Relaxed structures from a DFT study of Pt(CH3)3 adsorbed on Si-terminated PtSi(011) (axes b < a < c)

They can include metastable forms and reference structures, such as a clean host or a free molecule. Learned potentials proposed many of the starting structures, and made any amorphous part.

A slab (C3H9Pt49Si48), relaxed in rev-vdW-DF2 with the first 48 atoms held:
109
Lattice="13.2958 0 0 -5.9615 11.8844 0 0 0 25" pbc="T T F"
Si 6.135 1.099 6
Si 12.101 1.52 6
Si 1.321 4.07 6
Si 7.286 4.491 6
Si -3.494 7.041 6
Si 2.472 7.462 6
Si 4.988 10.012 6
Si -2.342 10.433 6
Pt 3.877 0.831 6.859
Pt 8.06 2.352 6.859
Pt -0.938 3.802 6.859
Pt 3.245 5.323 6.859
Pt 7.544 6.773 6.859
Pt -1.569 8.294 6.859
Pt 2.729 9.744 6.859
Pt 6.912 11.265 6.859
Pt 10.164 0.376 7.21
Pt 1.167 1.826 7.21
Pt 5.35 3.347 7.21
Pt 9.648 4.797 7.21
Pt 0.535 6.318 7.21
Pt 4.834 7.768 7.21
Pt -4.279 9.289 7.21
Pt 0.019 10.739 7.21
Si 7.906 0.108 8.069
Si 10.422 2.658 8.069
Si 3.091 3.079 8.069
Si 5.607 5.629 8.069
Si -1.723 6.051 8.069
Si 0.793 8.601 8.069
Si 6.758 9.022 8.069
Si -4.021 11.572 8.069
Si 4.608 0.151 9.099
Si 7.124 2.701 9.099
Si -0.206 3.122 9.099
Si 2.31 5.672 9.099
Si 8.275 6.093 9.099
Si -2.505 8.643 9.099
Si 3.461 9.065 9.099
Si 5.977 11.615 9.099
Pt 0.567 0.984 9.958
Pt 4.866 2.433 9.958
Pt 9.049 3.955 9.958
Pt 0.051 5.405 9.958
Pt 4.234 6.926 9.958
Pt 8.533 8.376 9.958
Pt -0.58 9.897 9.958
Pt 3.719 11.347 9.958
Pt 5.808 9.386 10.245
Pt 6.949 0.47 10.259
Pt 11.176 1.971 10.267
Pt 2.143 3.445 10.27
Pt 6.36 4.936 10.288
Pt -2.677 6.414 10.264
Pt 1.546 7.91 10.263
Pt -3.27 10.875 10.253
Si 2.849 1.286 11.095
Si 8.943 1.641 11.12
Si -1.971 4.274 11.12
Si 4.106 4.652 11.109
Si 6.518 7.242 11.131
Si -0.683 7.578 11.123
Si 1.693 10.213 11.119
Si 7.792 10.555 11.114
Si -0.442 1.22 12.289
Si 5.554 1.649 12.285
Si 8.036 4.206 12.275
Si 0.711 4.633 12.286
Si 3.233 7.165 12.316
Si 9.185 7.589 12.296
Si -1.573 10.13 12.285
Si 4.376 10.57 12.283
Pt 1.521 2.434 13.031
Pt 5.73 3.973 13.02
Pt 10.003 5.405 13.038
Pt 5.208 8.382 12.986
Pt -3.902 9.897 13.028
Pt 10.539 0.988 13.053
Pt 0.899 6.937 13.059
Pt 0.389 11.349 13.054
Pt 3.556 0.412 13.207
Pt 7.847 1.902 13.203
Pt -1.243 3.407 13.202
Pt 3.011 4.91 13.223
Pt 7.225 6.39 13.245
Pt -1.803 7.841 13.197
Pt 2.42 9.35 13.204
Pt 6.684 10.817 13.189
Si 3.769 2.675 13.97
Si 7.484 8.674 14.139
Si 1.274 0.159 14.184
Si 9.775 3.153 14.166
Si -1.01 5.693 14.167
Si 0.137 9.088 14.174
Si 2.671 11.632 14.158
Si 4.963 6.146 14.284
Pt 4.544 3.993 15.613
C 4.637 6.98 15.986
H 3.61 7.377 15.975
H 5.347 7.813 16.098
H 6.868 2.917 16.228
C 6.045 3.285 16.853
H 2.307 4.354 16.936
H 4.74 6.318 16.86
C 3.23 3.82 17.204
H 3.011 2.759 17.388
H 5.666 2.49 17.508
H 6.38 4.141 17.46
H 3.687 4.258 18.104

A slab (C3H9Pt49Si48), relaxed in rev-vdW-DF2 with the first 48 atoms held:
109
Lattice="13.2958 0 0 -5.9615 11.8844 0 0 0 25" pbc="T T F"
Si 6.135 1.099 6
Si 12.101 1.52 6
Si 1.321 4.07 6
Si 7.286 4.491 6
Si -3.494 7.041 6
Si 2.472 7.462 6
Si 4.988 10.012 6
Si -2.342 10.433 6
Pt 3.877 0.831 6.859
Pt 8.06 2.352 6.859
Pt -0.938 3.802 6.859
Pt 3.245 5.323 6.859
Pt 7.544 6.773 6.859
Pt -1.569 8.294 6.859
Pt 2.729 9.744 6.859
Pt 6.912 11.265 6.859
Pt 10.164 0.376 7.21
Pt 1.167 1.826 7.21
Pt 5.35 3.347 7.21
Pt 9.648 4.797 7.21
Pt 0.535 6.318 7.21
Pt 4.834 7.768 7.21
Pt -4.279 9.289 7.21
Pt 0.019 10.739 7.21
Si 7.906 0.108 8.069
Si 10.422 2.658 8.069
Si 3.091 3.079 8.069
Si 5.607 5.629 8.069
Si -1.723 6.051 8.069
Si 0.793 8.601 8.069
Si 6.758 9.022 8.069
Si -4.021 11.572 8.069
Si 4.608 0.151 9.099
Si 7.124 2.701 9.099
Si -0.206 3.122 9.099
Si 2.31 5.672 9.099
Si 8.275 6.093 9.099
Si -2.505 8.643 9.099
Si 3.461 9.065 9.099
Si 5.977 11.615 9.099
Pt 0.567 0.984 9.958
Pt 4.866 2.433 9.958
Pt 9.049 3.955 9.958
Pt 0.051 5.405 9.958
Pt 4.234 6.926 9.958
Pt 8.533 8.376 9.958
Pt -0.58 9.897 9.958
Pt 3.719 11.347 9.958
Pt 6.955 0.476 10.265
Pt 11.176 1.972 10.265
Pt 2.143 3.439 10.261
Pt 6.367 4.935 10.257
Pt -2.688 6.421 10.29
Pt 1.535 7.917 10.265
Pt 5.81 9.383 10.265
Pt -3.261 10.876 10.256
Si 2.855 1.294 11.113
Si 8.945 1.643 11.125
Si -1.99 4.282 11.108
Si 4.14 4.606 11.116
Si 6.523 7.234 11.1
Si 1.695 10.216 11.122
Si 7.802 10.556 11.101
Si -0.71 7.601 11.154
Si -0.422 1.22 12.268
Si 5.549 1.641 12.292
Si 8.105 4.196 12.313
Si 0.741 4.598 12.258
Si 3.239 7.154 12.273
Si 9.265 7.544 12.289
Si -1.559 10.12 12.306
Si 4.379 10.558 12.283
Pt 10.546 0.972 13.039
Pt 1.554 2.421 13.042
Pt 5.752 3.949 13.038
Pt 0.909 6.909 13.021
Pt 5.216 8.365 13.022
Pt -3.897 9.877 13.018
Pt 0.416 11.342 13.046
Pt 3.582 0.414 13.188
Pt 7.856 1.898 13.212
Pt -1.238 3.388 13.155
Pt 3.039 4.861 13.196
Pt 10.058 5.39 13.214
Pt 7.268 6.363 13.18
Pt 2.44 9.322 13.189
Pt 6.689 10.825 13.178
Pt -1.756 7.864 13.304
Si 7.466 8.673 14.044
Si 4.979 6.096 14.148
Si 1.305 0.17 14.161
Si 3.833 2.707 14.161
Si 9.799 3.111 14.189
Si -0.878 5.652 14.165
Si 0.193 9.098 14.191
Si 2.68 11.621 14.185
H 0.514 4.297 15.487
H 8.57 7.039 15.843
H -3.774 8.584 15.832
C -0.082 5.14 15.88
Pt -2.224 6.5 15.95
H 0.604 5.897 16.279
C 9.402 7.595 16.302
H -0.707 4.699 16.673
H 9.212 7.72 17.377
C -1.773 6.834 17.929
H -0.727 6.55 18.106
H -1.912 7.895 18.171
H -2.439 6.223 18.556

A slab (C3H9Pt49Si48), relaxed in rev-vdW-DF2 with the first 48 atoms held:
109
Lattice="13.2958 0 0 -5.9615 11.8844 0 0 0 25" pbc="T T F"
Si 6.135 1.099 6
Si 12.101 1.52 6
Si 1.321 4.07 6
Si 7.286 4.491 6
Si -3.494 7.041 6
Si 2.472 7.462 6
Si 4.988 10.012 6
Si -2.342 10.433 6
Pt 3.877 0.831 6.859
Pt 8.06 2.352 6.859
Pt -0.938 3.802 6.859
Pt 3.245 5.323 6.859
Pt 7.544 6.773 6.859
Pt -1.569 8.294 6.859
Pt 2.729 9.744 6.859
Pt 6.912 11.265 6.859
Pt 10.164 0.376 7.21
Pt 1.167 1.826 7.21
Pt 5.35 3.347 7.21
Pt 9.648 4.797 7.21
Pt 0.535 6.318 7.21
Pt 4.834 7.768 7.21
Pt -4.279 9.289 7.21
Pt 0.019 10.739 7.21
Si 7.906 0.108 8.069
Si 10.422 2.658 8.069
Si 3.091 3.079 8.069
Si 5.607 5.629 8.069
Si -1.723 6.051 8.069
Si 0.793 8.601 8.069
Si 6.758 9.022 8.069
Si -4.021 11.572 8.069
Si 4.608 0.151 9.099
Si 7.124 2.701 9.099
Si -0.206 3.122 9.099
Si 2.31 5.672 9.099
Si 8.275 6.093 9.099
Si -2.505 8.643 9.099
Si 3.461 9.065 9.099
Si 5.977 11.615 9.099
Pt 0.567 0.984 9.958
Pt 4.866 2.433 9.958
Pt 9.049 3.955 9.958
Pt 0.051 5.405 9.958
Pt 4.234 6.926 9.958
Pt 8.533 8.376 9.958
Pt -0.58 9.897 9.958
Pt 3.719 11.347 9.958
Pt 6.955 0.464 10.257
Pt 11.18 1.967 10.261
Pt 2.137 3.445 10.266
Pt 6.359 4.945 10.267
Pt -2.682 6.412 10.279
Pt 1.547 7.91 10.264
Pt 5.801 9.387 10.262
Pt -3.267 10.884 10.266
Si 2.844 1.302 11.118
Si 8.93 1.663 11.088
Si -1.963 4.273 11.115
Si 4.125 4.614 11.123
Si 6.505 7.249 11.125
Si -0.686 7.583 11.124
Si 1.703 10.204 11.117
Si 7.797 10.55 11.118
Si -0.413 1.23 12.273
Si 5.519 1.657 12.282
Si 8.024 4.21 12.281
Si 0.724 4.636 12.292
Si 3.237 7.181 12.291
Si 9.195 7.581 12.293
Si -1.59 10.122 12.288
Si 4.389 10.568 12.309
Pt 10.578 1.005 12.965
Pt 5.698 3.973 13.048
Pt 0.919 6.948 13.043
Pt -3.904 9.893 13.046
Pt 0.377 11.335 13.048
Pt 1.55 2.438 13.051
Pt 10.005 5.385 13.1
Pt 5.204 8.386 13.063
Pt 3.579 0.429 13.197
Pt 7.804 1.912 13.155
Pt -1.217 3.422 13.193
Pt 3.015 4.886 13.204
Pt 7.234 6.381 13.208
Pt -1.807 7.829 13.201
Pt 2.422 9.362 13.234
Pt 6.706 10.813 13.199
Si 9.772 3.137 14.093
Si 2.617 11.647 14.116
Si 1.301 0.175 14.169
Si 3.813 2.726 14.164
Si -0.977 5.7 14.167
Si 4.954 6.127 14.178
Si 7.486 8.665 14.17
Si 0.123 9.078 14.178
Pt 9.49 1.346 15.634
H 4.528 10.742 16.214
H 11.639 2.767 16.552
H 11.598 0.184 16.706
C 4.594 11.724 16.695
H 7.139 0.94 16.786
C 10.605 2.71 16.915
H 10.163 3.712 16.976
C 8.013 1.52 17.105
H 7.76 2.583 17.194
H 4.191 11.675 17.714
H 10.573 2.23 17.9
H 8.406 1.138 18.055

A slab (C3H9Pt49Si48), relaxed in rev-vdW-DF2 with the first 48 atoms held:
109
Lattice="13.2958 0 0 -5.9615 11.8844 0 0 0 25" pbc="T T F"
Si 6.135 1.099 6
Si 12.101 1.52 6
Si 1.321 4.07 6
Si 7.286 4.491 6
Si -3.494 7.041 6
Si 2.472 7.462 6
Si 4.988 10.012 6
Si -2.342 10.433 6
Pt 3.877 0.831 6.859
Pt 8.06 2.352 6.859
Pt -0.938 3.802 6.859
Pt 3.245 5.323 6.859
Pt 7.544 6.773 6.859
Pt -1.569 8.294 6.859
Pt 2.729 9.744 6.859
Pt 6.912 11.265 6.859
Pt 10.164 0.376 7.21
Pt 1.167 1.826 7.21
Pt 5.35 3.347 7.21
Pt 9.648 4.797 7.21
Pt 0.535 6.318 7.21
Pt 4.834 7.768 7.21
Pt -4.279 9.289 7.21
Pt 0.019 10.739 7.21
Si 7.906 0.108 8.069
Si 10.422 2.658 8.069
Si 3.091 3.079 8.069
Si 5.607 5.629 8.069
Si -1.723 6.051 8.069
Si 0.793 8.601 8.069
Si 6.758 9.022 8.069
Si -4.021 11.572 8.069
Si 4.608 0.151 9.099
Si 7.124 2.701 9.099
Si -0.206 3.122 9.099
Si 2.31 5.672 9.099
Si 8.275 6.093 9.099
Si -2.505 8.643 9.099
Si 3.461 9.065 9.099
Si 5.977 11.615 9.099
Pt 0.567 0.984 9.958
Pt 4.866 2.433 9.958
Pt 9.049 3.955 9.958
Pt 0.051 5.405 9.958
Pt 4.234 6.926 9.958
Pt 8.533 8.376 9.958
Pt -0.58 9.897 9.958
Pt 3.719 11.347 9.958
Pt 6.954 0.466 10.264
Pt 11.173 1.974 10.271
Pt 2.133 3.44 10.253
Pt 6.367 4.939 10.275
Pt -2.678 6.415 10.261
Pt 1.546 7.917 10.28
Pt 5.806 9.385 10.267
Pt -3.27 10.886 10.266
Si 2.839 1.306 11.124
Si 8.937 1.644 11.118
Si -1.976 4.278 11.124
Si 4.129 4.608 11.104
Si 6.525 7.242 11.121
Si -0.687 7.584 11.122
Si 7.789 10.562 11.125
Si 1.706 10.211 11.151
Si -0.453 1.248 12.292
Si 5.516 1.668 12.292
Si 8.026 4.221 12.287
Si 0.693 4.645 12.292
Si 3.202 7.192 12.252
Si 9.192 7.602 12.288
Si -1.607 10.164 12.271
Si 4.356 10.591 12.298
Pt 1.524 2.45 13.038
Pt 10.008 5.417 13.042
Pt 5.186 8.416 12.995
Pt 0.389 11.36 13.04
Pt 10.513 1.013 13.055
Pt 5.704 3.97 13.099
Pt 0.913 6.945 13.106
Pt -3.925 9.915 13.05
Pt 3.561 0.447 13.212
Pt 7.816 1.936 13.191
Pt -1.258 3.421 13.211
Pt 3.001 4.889 13.156
Pt 7.236 6.395 13.23
Pt -1.803 7.857 13.195
Pt 6.674 10.848 13.204
Pt 2.422 9.35 13.286
Si 3.788 2.745 14.149
Si 4.97 6.12 14.127
Si 7.458 8.683 14.128
Si 0.087 9.135 14.138
Si 1.282 0.197 14.179
Si 9.756 3.175 14.189
Si -1.015 5.704 14.177
Si 2.659 11.681 14.17
Pt 3.399 7.429 15.396
H 2.062 9.648 16.341
H 2.002 5.52 16.444
H 5.822 7.767 16.425
H 1.042 8.17 16.494
C 2.054 8.585 16.613
H 4.801 9.248 16.58
C 4.833 8.156 16.697
H 3.74 5.154 16.758
C 2.966 5.931 16.773
H 4.581 7.868 17.725
H 2.373 8.475 17.659
H 2.877 6.361 17.778
